Relaxed structures from a DFT study of these cases:
- bis(cyclopentadienyl)ruthenium adsorbed on a full inhibitor layer of butylphosphonic acid (bound by BuPO3H2 → PC4H10O3* + ½ H2; 5.6 per nm²) on bare TiN(100)
- the reaction [C4H9O3P]H* + RuCp2 → [C4H9O3P]Ru(C5H5)* + CpH (RuCp2 = bis(cyclopentadienyl)ruthenium) at a full inhibitor layer of butylphosphonic acid (bound by BuPO3H2 → PC4H10O3* + ½ H2; 5.6 per nm²) on bare TiN(100)
- the reaction RuCp2 → C10H9Ru* + H* (by C-H scission, on the surface's metal atoms; RuCp2 = bis(cyclopentadienyl)ruthenium) at a full inhibitor layer of butylphosphonic acid (bound by BuPO3H2 → PC4H10O3* + ½ H2; 5.6 per nm²) on bare TiN(100)
- the reaction RuCp2 → C10H9Ru* + H* (by C-H scission, with the H going to the surface's N; RuCp2 = bis(cyclopentadienyl)ruthenium) at a full inhibitor layer of butylphosphonic acid (bound by BuPO3H2 → PC4H10O3* + ½ H2; 5.6 per nm²) on bare TiN(100)
- bis(cyclopentadienyl)ruthenium adsorbed on a full inhibitor layer of butylphosphonic acid (bound by BuPO3H2 → PC4H10O3* + ½ H2; 5.6 per nm²), less one molecule per cell, on bare TiN(100)
- the reaction [C4H9O3P]H* + RuCp2 → [C4H9O3P]Ru(C5H5)* + CpH (RuCp2 = bis(cyclopentadienyl)ruthenium) at a full inhibitor layer of butylphosphonic acid (bound by BuPO3H2 → PC4H10O3* + ½ H2; 5.6 per nm²), less one molecule per cell, on bare TiN(100)
- the reaction RuCp2 → C10H9Ru* + H* (by C-H scission, with the H going to the surface's N; RuCp2 = bis(cyclopentadienyl)ruthenium) at a full inhibitor layer of butylphosphonic acid (bound by BuPO3H2 → PC4H10O3* + ½ H2; 5.6 per nm²), less one molecule per cell, on bare TiN(100)
- the reaction RuCp2 → C10H9Ru* + H* (by C-H scission, on the surface's metal atoms; RuCp2 = bis(cyclopentadienyl)ruthenium) at a full inhibitor layer of butylphosphonic acid (bound by BuPO3H2 → PC4H10O3* + ½ H2; 5.6 per nm²), less one molecule per cell, on bare TiN(100)

They can include metastable forms and reference structures, such as a clean host or a free molecule. Learned potentials proposed many of the starting structures, and made any amorphous part.

A slab (C50H110N80O30P10RuTi80), relaxed in r2SCAN+rVV10 with the first 80 atoms held:
361
Lattice="13.3585 0 0 0 13.3585 0 0 0 32.5" pbc="T T F"
N 0 0 6
N 6.679 0 6
Ti 4.676 0.668 6
Ti 11.355 0.668 6
N 2.672 1.336 6
N 9.351 1.336 6
Ti 0.668 2.004 6
Ti 7.347 2.004 6
N 5.343 2.672 6
N 12.023 2.672 6
Ti 3.34 3.34 6
Ti 10.019 3.34 6
N 1.336 4.008 6
N 8.015 4.008 6
Ti 6.011 4.676 6
Ti 12.691 4.676 6
N 4.008 5.343 6
N 10.687 5.343 6
Ti 2.004 6.011 6
Ti 8.683 6.011 6
N 0 6.679 6
N 6.679 6.679 6
Ti 4.676 7.347 6
Ti 11.355 7.347 6
N 2.672 8.015 6
N 9.351 8.015 6
Ti 0.668 8.683 6
Ti 7.347 8.683 6
N 5.343 9.351 6
N 12.023 9.351 6
Ti 3.34 10.019 6
Ti 10.019 10.019 6
N 1.336 10.687 6
N 8.015 10.687 6
Ti 6.011 11.355 6
Ti 12.691 11.355 6
N 4.008 12.023 6
N 10.687 12.023 6
Ti 2.004 12.691 6
Ti 8.683 12.691 6
Ti 0 0 8.112
Ti 6.679 0 8.112
N 4.676 0.668 8.112
N 11.355 0.668 8.112
Ti 2.672 1.336 8.112
Ti 9.351 1.336 8.112
N 0.668 2.004 8.112
N 7.347 2.004 8.112
Ti 5.343 2.672 8.112
Ti 12.023 2.672 8.112
N 3.34 3.34 8.112
N 10.019 3.34 8.112
Ti 1.336 4.008 8.112
Ti 8.015 4.008 8.112
N 6.011 4.676 8.112
N 12.691 4.676 8.112
Ti 4.008 5.343 8.112
Ti 10.687 5.343 8.112
N 2.004 6.011 8.112
N 8.683 6.011 8.112
Ti 0 6.679 8.112
Ti 6.679 6.679 8.112
N 4.676 7.347 8.112
N 11.355 7.347 8.112
Ti 2.672 8.015 8.112
Ti 9.351 8.015 8.112
N 0.668 8.683 8.112
N 7.347 8.683 8.112
Ti 5.343 9.351 8.112
Ti 12.023 9.351 8.112
N 3.34 10.019 8.112
N 10.019 10.019 8.112
Ti 1.336 10.687 8.112
Ti 8.015 10.687 8.112
N 6.011 11.355 8.112
N 12.691 11.355 8.112
Ti 4.008 12.023 8.112
Ti 10.687 12.023 8.112
N 2.004 12.691 8.112
N 8.683 12.691 8.112
Ti 4.675 0.671 10.228
Ti 11.356 0.666 10.222
Ti 0.667 2.007 10.228
Ti 7.349 2.001 10.222
Ti 3.341 3.337 10.222
Ti 10.019 3.343 10.228
Ti 6.011 4.679 10.228
Ti 12.692 4.673 10.222
Ti 2.003 6.015 10.228
Ti 8.685 6.009 10.221
Ti 4.677 7.345 10.221
Ti 11.354 7.351 10.228
Ti 0.669 8.681 10.222
Ti 7.347 8.687 10.228
Ti 3.339 10.023 10.228
Ti 10.021 10.017 10.222
Ti 6.013 11.353 10.222
Ti 12.69 11.358 10.228
Ti 2.005 12.688 10.222
Ti 8.683 12.694 10.228
N 0.002 0.001 10.257
N 6.679 0 10.255
N 2.671 1.335 10.256
N 9.353 1.337 10.256
N 5.345 2.673 10.256
N 12.022 2.671 10.256
N 1.337 4.009 10.256
N 8.015 4.007 10.255
N 4.007 5.343 10.255
N 10.689 5.345 10.256
N -0.001 6.679 10.255
N 6.681 6.681 10.256
N 2.673 8.017 10.255
N 9.351 8.015 10.255
N 5.343 9.351 10.255
N 12.025 9.353 10.256
N 1.335 10.687 10.255
N 8.017 10.688 10.256
N 4.01 12.024 10.256
N 10.687 12.022 10.255
N 4.669 0.685 12.304
N 11.361 0.652 12.284
N 0.661 2.02 12.305
N 7.354 1.988 12.283
N 3.346 3.323 12.283
N 10.012 3.356 12.305
N 6.004 4.692 12.304
N 12.696 4.659 12.284
N 1.996 6.028 12.303
N 8.689 5.995 12.283
N 4.682 7.331 12.283
N 11.348 7.364 12.304
N 0.674 8.667 12.284
N 7.341 8.7 12.303
N 3.333 10.036 12.304
N 10.026 10.003 12.284
N 6.018 11.339 12.284
N 12.684 11.372 12.304
N 2.01 12.675 12.284
N 8.677 12.707 12.304
Ti 0 0.003 12.36
Ti 6.685 0.001 12.375
Ti 2.677 1.336 12.377
Ti 9.351 1.339 12.361
Ti 5.343 2.674 12.36
Ti 12.027 2.672 12.377
Ti 1.335 4.01 12.358
Ti 8.02 4.008 12.374
Ti 4.012 5.344 12.375
Ti 10.686 5.346 12.359
Ti 0.005 6.68 12.375
Ti 6.679 6.682 12.358
Ti 2.671 8.018 12.357
Ti 9.356 8.016 12.375
Ti 5.349 9.351 12.374
Ti 12.023 9.354 12.36
Ti 1.342 10.688 12.376
Ti 8.015 10.69 12.36
Ti 4.008 12.026 12.361
Ti 10.692 12.024 12.376
O 7.839 3.88 14.349
O 5.167 9.219 14.35
O 0.203 0.098 14.446
O 2.496 1.208 14.354
O 9.551 1.433 14.447
O 11.845 2.54 14.354
O 5.545 2.768 14.444
O 1.533 4.104 14.442
O 3.827 5.214 14.35
O 10.885 5.444 14.444
O 13.178 6.552 14.351
O 6.88 6.779 14.442
O 9.174 7.887 14.351
O 2.87 8.114 14.44
O 12.226 9.453 14.445
O 1.161 10.56 14.352
O 8.218 10.786 14.445
O 10.511 11.895 14.352
O 4.21 12.123 14.447
O 6.504 13.234 14.352
P 1.312 0.827 15.227
P 10.661 2.161 15.228
P 6.654 3.5 15.221
P 2.641 4.835 15.221
P 11.994 6.172 15.224
P 7.989 7.506 15.223
P 3.982 8.837 15.221
P 13.336 10.179 15.226
P 9.328 11.512 15.226
P 5.322 12.849 15.226
H 8.923 0.251 15.295
H 4.915 1.586 15.3
H 0.904 2.924 15.29
H 10.258 4.26 15.289
H 6.252 5.6 15.282
H 2.238 6.934 15.28
H 11.597 8.272 15.289
H 7.59 9.605 15.289
H 3.584 10.936 15.291
H 12.934 12.277 15.294
O 4.772 0.795 15.901
O 0.757 2.134 15.893
O 10.109 3.47 15.892
O 6.098 4.808 15.883
O 2.085 6.144 15.881
O 11.443 7.481 15.89
O 7.437 8.813 15.889
O 3.433 10.144 15.891
O 12.786 11.486 15.896
O 8.776 12.818 15.896
H 11.319 0.166 16.308
H 7.309 1.507 16.311
H 3.301 2.843 16.307
H 12.655 4.177 16.3
H 8.648 5.509 16.297
H 4.639 6.834 16.283
H 0.639 8.18 16.295
H 9.996 9.513 16.286
H 5.994 10.849 16.271
H 1.972 12.191 16.304
C 11.19 1.198 16.643
C 7.186 2.543 16.637
C 3.171 3.877 16.638
C 12.526 5.208 16.636
C 8.521 6.541 16.634
C 4.512 7.863 16.627
C 0.513 9.211 16.634
C 9.866 10.542 16.631
C 5.861 11.873 16.626
C 1.848 13.223 16.639
H 2.846 0.252 16.856
H 12.186 1.587 16.869
H 8.183 2.93 16.859
H 4.165 4.268 16.862
H 0.163 5.598 16.861
H 9.517 6.929 16.858
H 5.508 8.249 16.854
H 1.511 9.598 16.855
H 10.862 10.932 16.854
H 6.856 12.262 16.857
H 3.971 11.584 17.646
H 9.308 0.899 17.675
H 5.303 2.258 17.666
H 1.291 3.57 17.669
H 10.647 4.905 17.669
H 6.644 6.232 17.67
H 2.637 7.539 17.661
H 11.999 8.904 17.676
H 7.992 10.228 17.671
H 13.336 12.922 17.692
C 10.312 1.263 17.894
C 6.305 2.629 17.882
C 2.291 3.948 17.886
C 11.65 5.272 17.888
C 7.646 6.605 17.887
C 3.636 7.918 17.879
C 13.002 9.273 17.89
C 8.997 10.589 17.888
C 4.987 11.903 17.88
C 0.983 13.29 17.899
H 0.884 0.974 18.221
H 10.212 2.306 18.217
H 6.201 3.677 18.184
H 2.18 4.993 18.196
H 11.548 6.313 18.212
H 7.54 7.647 18.207
H 3.52 8.959 18.199
H 12.9 10.315 18.214
H 8.9 11.627 18.229
H 4.923 12.928 18.261
H 5.712 9.989 18.52
H 9.757 8.721 18.62
H 7.048 0.791 18.712
H 3.068 2.113 18.683
H 12.417 3.42 18.655
H 8.418 4.758 18.663
H 4.428 6.079 18.651
H 0.413 7.421 18.657
H 1.746 11.436 18.663
H 11.072 12.768 18.668
C 10.906 0.433 19.028
C 6.891 1.828 19.038
C 2.895 3.14 19.029
C 12.251 4.443 19.017
C 8.252 5.783 19.019
C 4.246 7.1 19.011
C 0.252 8.446 19.017
C 9.606 9.74 18.999
C 5.559 10.984 18.955
C 1.596 12.462 19.023
H 10.603 10.123 19.237
H 6.556 11.34 19.238
H 11.897 0.826 19.282
H 7.884 2.219 19.284
H 3.883 3.546 19.27
H 13.242 4.838 19.264
H 9.243 6.18 19.262
H 5.231 7.509 19.26
H 1.245 8.839 19.255
H 2.596 12.848 19.25
H 3.677 10.525 19.934
H 2.403 6.612 20.048
H 5.022 1.426 20.055
H 1.052 2.675 20.078
H 10.406 3.976 20.061
H 6.407 5.325 20.067
H 11.772 7.985 20.075
H 7.763 9.303 20.064
H 13.118 12.031 20.096
H 9.048 13.338 20.055
C 4.682 10.87 20.193
C 10.033 0.401 20.274
C 6.005 1.85 20.274
C 2.03 3.119 20.281
C 11.389 4.406 20.271
C 7.391 5.753 20.274
C 3.381 7.052 20.262
C 12.757 8.415 20.276
C 8.764 9.697 20.265
C 0.755 12.439 20.291
H 5.849 2.875 20.624
H 0.625 0.087 20.699
H 9.877 1.408 20.671
H 1.859 4.131 20.659
H 11.229 5.411 20.67
H 7.236 6.76 20.669
H 3.21 8.054 20.663
H 12.601 9.422 20.672
H 8.646 10.694 20.695
H 4.586 11.83 20.705
H 5.103 10.162 20.91
H 3.852 6.454 21.046
H 9.225 9.064 21.028
H 6.431 1.279 21.098
H 2.499 2.542 21.081
H 11.856 3.806 21.055
H 7.858 5.155 21.06
H 13.229 7.818 21.06
H 1.222 11.826 21.065
H 10.484 13.156 21.065
H 6.979 12.285 21.423
H 3.576 0.267 21.602
C 7.037 12.303 22.5
C 3.678 0.315 22.675
H 7.93 0.954 22.93
H 4.557 2.347 23.008
H 6.217 10.3 23.082
C 7.535 0.02 23.298
H 2.878 11.691 23.344
C 4.192 1.419 23.421
C 6.63 11.252 23.379
C 3.302 12.65 23.598
Ru 5.439 13.029 23.788
C 6.872 11.68 24.72
C 7.43 12.994 24.67
C 4.131 1.08 24.807
C 3.582 13.124 24.917
H 7.726 0.232 25.519
H 4.441 1.708 25.628
H 6.67 11.111 25.613
H 3.404 12.585 25.835

A slab (C50H110N80O30P10RuTi80), relaxed in r2SCAN+rVV10 with the first 80 atoms held:
361
Lattice="13.3585 0 0 0 13.3585 0 0 0 32.5" pbc="T T F"
N 0 0 6
N 6.679 0 6
Ti 4.676 0.668 6
Ti 11.355 0.668 6
N 2.672 1.336 6
N 9.351 1.336 6
Ti 0.668 2.004 6
Ti 7.347 2.004 6
N 5.343 2.672 6
N 12.023 2.672 6
Ti 3.34 3.34 6
Ti 10.019 3.34 6
N 1.336 4.008 6
N 8.015 4.008 6
Ti 6.011 4.676 6
Ti 12.691 4.676 6
N 4.008 5.343 6
N 10.687 5.343 6
Ti 2.004 6.011 6
Ti 8.683 6.011 6
N 0 6.679 6
N 6.679 6.679 6
Ti 4.676 7.347 6
Ti 11.355 7.347 6
N 2.672 8.015 6
N 9.351 8.015 6
Ti 0.668 8.683 6
Ti 7.347 8.683 6
N 5.343 9.351 6
N 12.023 9.351 6
Ti 3.34 10.019 6
Ti 10.019 10.019 6
N 1.336 10.687 6
N 8.015 10.687 6
Ti 6.011 11.355 6
Ti 12.691 11.355 6
N 4.008 12.023 6
N 10.687 12.023 6
Ti 2.004 12.691 6
Ti 8.683 12.691 6
Ti 0 0 8.112
Ti 6.679 0 8.112
N 4.676 0.668 8.112
N 11.355 0.668 8.112
Ti 2.672 1.336 8.112
Ti 9.351 1.336 8.112
N 0.668 2.004 8.112
N 7.347 2.004 8.112
Ti 5.343 2.672 8.112
Ti 12.023 2.672 8.112
N 3.34 3.34 8.112
N 10.019 3.34 8.112
Ti 1.336 4.008 8.112
Ti 8.015 4.008 8.112
N 6.011 4.676 8.112
N 12.691 4.676 8.112
Ti 4.008 5.343 8.112
Ti 10.687 5.343 8.112
N 2.004 6.011 8.112
N 8.683 6.011 8.112
Ti 0 6.679 8.112
Ti 6.679 6.679 8.112
N 4.676 7.347 8.112
N 11.355 7.347 8.112
Ti 2.672 8.015 8.112
Ti 9.351 8.015 8.112
N 0.668 8.683 8.112
N 7.347 8.683 8.112
Ti 5.343 9.351 8.112
Ti 12.023 9.351 8.112
N 3.34 10.019 8.112
N 10.019 10.019 8.112
Ti 1.336 10.687 8.112
Ti 8.015 10.687 8.112
N 6.011 11.355 8.112
N 12.691 11.355 8.112
Ti 4.008 12.023 8.112
Ti 10.687 12.023 8.112
N 2.004 12.691 8.112
N 8.683 12.691 8.112
Ti 4.675 0.671 10.229
Ti 11.356 0.666 10.222
Ti 0.667 2.007 10.229
Ti 7.348 2.002 10.222
Ti 3.341 3.338 10.223
Ti 10.019 3.342 10.229
Ti 6.011 4.678 10.229
Ti 12.692 4.673 10.223
Ti 2.004 6.014 10.229
Ti 8.684 6.009 10.222
Ti 4.677 7.345 10.222
Ti 11.355 7.35 10.229
Ti 0.669 8.681 10.223
Ti 7.347 8.686 10.228
Ti 3.339 10.022 10.229
Ti 10.02 10.017 10.222
Ti 6.012 11.353 10.222
Ti 12.691 11.358 10.228
Ti 2.005 12.689 10.223
Ti 8.683 12.693 10.228
N 0.002 0.001 10.256
N 6.679 0 10.255
N 2.671 1.336 10.255
N 9.352 1.337 10.256
N 5.345 2.673 10.256
N 12.022 2.671 10.256
N 1.337 4.009 10.257
N 8.015 4.007 10.255
N 4.007 5.343 10.255
N 10.688 5.344 10.256
N 0 6.679 10.255
N 6.681 6.68 10.256
N 2.673 8.016 10.257
N 9.351 8.015 10.255
N 5.343 9.351 10.255
N 12.024 9.352 10.256
N 1.336 10.687 10.255
N 8.017 10.688 10.256
N 4.009 12.024 10.256
N 10.687 12.022 10.255
N 4.669 0.684 12.306
N 11.361 0.651 12.285
N 0.661 2.021 12.306
N 7.353 1.987 12.285
N 3.346 3.323 12.285
N 10.012 3.356 12.306
N 6.005 4.692 12.305
N 12.697 4.659 12.285
N 1.998 6.028 12.305
N 8.69 5.994 12.285
N 4.682 7.331 12.285
N 11.348 7.364 12.305
N 0.675 8.666 12.285
N 7.341 8.699 12.305
N 3.333 10.035 12.305
N 10.025 10.002 12.285
N 6.018 11.338 12.285
N 12.684 11.371 12.305
N 2.01 12.674 12.285
N 8.676 12.707 12.304
Ti -0.001 0.002 12.359
Ti 6.685 0.001 12.373
Ti 2.677 1.336 12.374
Ti 9.35 1.338 12.36
Ti 5.343 2.674 12.359
Ti 12.027 2.672 12.375
Ti 1.336 4.01 12.359
Ti 8.02 4.008 12.374
Ti 4.013 5.344 12.374
Ti 10.687 5.346 12.359
Ti 0.006 6.68 12.374
Ti 6.679 6.681 12.358
Ti 2.672 8.018 12.359
Ti 9.357 8.016 12.373
Ti 5.349 9.351 12.374
Ti 12.023 9.353 12.359
Ti 1.342 10.688 12.373
Ti 8.014 10.689 12.358
Ti 4.008 12.025 12.359
Ti 10.692 12.023 12.373
O 9.175 7.886 14.35
O 10.509 11.895 14.349
O 0.198 0.1 14.444
O 2.493 1.209 14.351
O 9.549 1.433 14.446
O 11.843 2.541 14.352
O 5.544 2.77 14.445
O 7.838 3.877 14.352
O 1.538 4.11 14.445
O 3.833 5.216 14.352
O 10.889 5.441 14.445
O 13.184 6.55 14.351
O 6.88 6.777 14.443
O 2.876 8.113 14.446
O 5.17 9.222 14.352
O 12.227 9.448 14.445
O 1.162 10.559 14.351
O 8.213 10.785 14.442
O 4.213 12.119 14.445
O 6.506 13.23 14.351
P 1.306 0.832 15.223
P 10.659 2.161 15.226
P 6.654 3.497 15.226
P 2.649 4.836 15.226
P 12 6.169 15.224
P 7.992 7.503 15.223
P 3.986 8.842 15.226
P 13.338 10.177 15.224
P 9.326 11.511 15.222
P 5.322 12.849 15.224
H 8.922 0.249 15.296
H 4.916 1.589 15.287
H 0.908 2.932 15.287
H 10.26 4.26 15.291
H 6.252 5.595 15.289
H 2.249 6.935 15.293
H 11.601 8.267 15.291
H 7.586 9.6 15.292
H 3.584 10.941 15.29
H 12.933 12.275 15.291
O 4.765 0.797 15.888
O 0.754 2.14 15.887
O 10.108 3.469 15.893
O 6.103 4.805 15.892
O 2.099 6.144 15.895
O 11.449 7.476 15.892
O 7.441 8.809 15.893
O 3.434 10.15 15.892
O 12.784 11.483 15.892
O 8.775 12.815 15.896
H 11.32 0.165 16.299
H 7.311 1.499 16.302
H 3.307 2.837 16.297
H 12.661 4.17 16.294
H 8.651 5.501 16.284
H 4.646 6.846 16.305
H 0.644 8.179 16.294
H 9.989 9.508 16.273
H 5.976 10.853 16.31
H 1.967 12.197 16.302
C 11.19 1.196 16.638
C 7.186 2.531 16.638
C 3.183 3.869 16.635
C 12.535 5.201 16.633
C 8.527 6.531 16.628
C 4.523 7.879 16.638
C 0.517 9.21 16.633
C 9.863 10.536 16.622
C 5.853 11.888 16.64
C 1.837 13.229 16.637
H 9.526 6.916 16.849
H 10.861 10.921 16.844
H 2.831 0.261 16.863
H 12.186 1.585 16.864
H 8.183 2.918 16.859
H 4.18 4.255 16.857
H 0.174 5.588 16.855
H 5.521 8.267 16.854
H 1.513 9.599 16.854
H 6.849 12.273 16.866
H 9.309 0.892 17.668
H 5.312 2.223 17.68
H 1.307 3.569 17.677
H 10.661 4.896 17.673
H 6.654 6.228 17.673
H 2.657 7.569 17.693
H 12.004 8.896 17.674
H 7.99 10.229 17.671
H 3.964 11.606 17.659
H 13.314 12.922 17.667
C 10.313 1.254 17.89
C 6.313 2.599 17.892
C 2.312 3.934 17.891
C 11.664 5.263 17.888
C 7.66 6.588 17.886
C 3.658 7.95 17.897
C 13.005 9.27 17.889
C 9 10.584 17.882
C 4.967 11.969 17.883
C 0.957 13.293 17.886
H 0.851 0.977 18.206
H 10.214 2.294 18.22
H 6.205 3.643 18.207
H 2.214 4.976 18.215
H 11.563 6.304 18.214
H 7.566 7.628 18.219
H 3.546 8.996 18.206
H 12.897 10.311 18.211
H 8.911 11.62 18.228
H 4.867 13.016 18.191
H 8.419 4.724 18.633
H 9.758 8.708 18.602
H 11.077 12.753 18.645
H 7.086 0.758 18.685
H 3.074 2.079 18.659
H 12.432 3.409 18.652
H 4.435 6.115 18.698
H 0.425 7.423 18.66
H 5.697 10.123 18.713
H 1.73 11.447 18.658
C 10.909 0.414 19.015
C 6.922 1.787 19.031
C 2.917 3.104 19.019
C 12.269 4.432 19.015
C 8.268 5.747 19.003
C 4.278 7.147 19.036
C 0.256 8.447 19.018
C 9.612 9.727 18.984
C 5.538 11.159 19.041
C 1.563 12.471 19.017
H 9.266 6.131 19.239
H 10.612 10.106 19.218
H 11.899 0.807 19.27
H 7.915 2.186 19.266
H 3.912 3.494 19.258
H 13.261 4.826 19.259
H 5.276 7.545 19.253
H 1.247 8.846 19.259
H 6.533 11.546 19.297
H 2.554 12.869 19.256
H 3.668 10.727 20.049
H 9.059 13.295 20.049
H 5.087 1.327 20.096
H 1.075 2.654 20.077
H 10.427 3.967 20.066
H 6.427 5.309 20.07
H 2.454 6.705 20.126
H 11.775 7.977 20.072
H 7.772 9.294 20.054
H 13.084 12.002 20.075
C 10.041 0.366 20.265
C 6.066 1.773 20.29
C 2.062 3.078 20.278
C 11.411 4.397 20.272
C 7.422 5.715 20.267
C 3.438 7.148 20.305
C 12.758 8.412 20.275
C 8.773 9.688 20.25
C 4.639 11.179 20.269
C 0.709 12.438 20.275
H 4.453 12.207 20.598
H 0.548 0.086 20.671
H 9.877 1.367 20.674
H 5.898 2.787 20.663
H 1.913 4.086 20.674
H 11.253 5.403 20.671
H 7.291 6.719 20.678
H 3.278 8.167 20.669
H 12.596 9.419 20.67
H 8.65 10.689 20.669
H 7.886 5.1 21.042
H 9.233 9.065 21.02
H 10.506 13.119 21.047
H 6.543 1.202 21.09
H 2.531 2.479 21.062
H 11.881 3.798 21.055
H 3.923 6.584 21.105
H 13.23 7.818 21.061
H 5.086 10.645 21.109
H 1.184 11.844 21.06
H 5.984 8.546 21.532
H 7.069 12.066 21.546
C 6.028 8.552 22.61
C 7.114 12.034 22.624
H 8.122 7.881 23.037
H 9.215 11.372 23.031
H 3.966 9.204 23.19
H 5.055 12.675 23.223
C 7.16 8.199 23.407
C 8.249 11.667 23.41
C 4.957 8.898 23.489
C 6.044 12.358 23.513
Ru 6.618 10.274 23.817
C 6.787 8.326 24.781
C 5.426 8.758 24.831
C 7.88 11.765 24.787
C 6.518 12.192 24.85
H 7.421 8.126 25.631
H 8.519 11.557 25.631
H 4.852 8.942 25.726
H 5.948 12.363 25.751
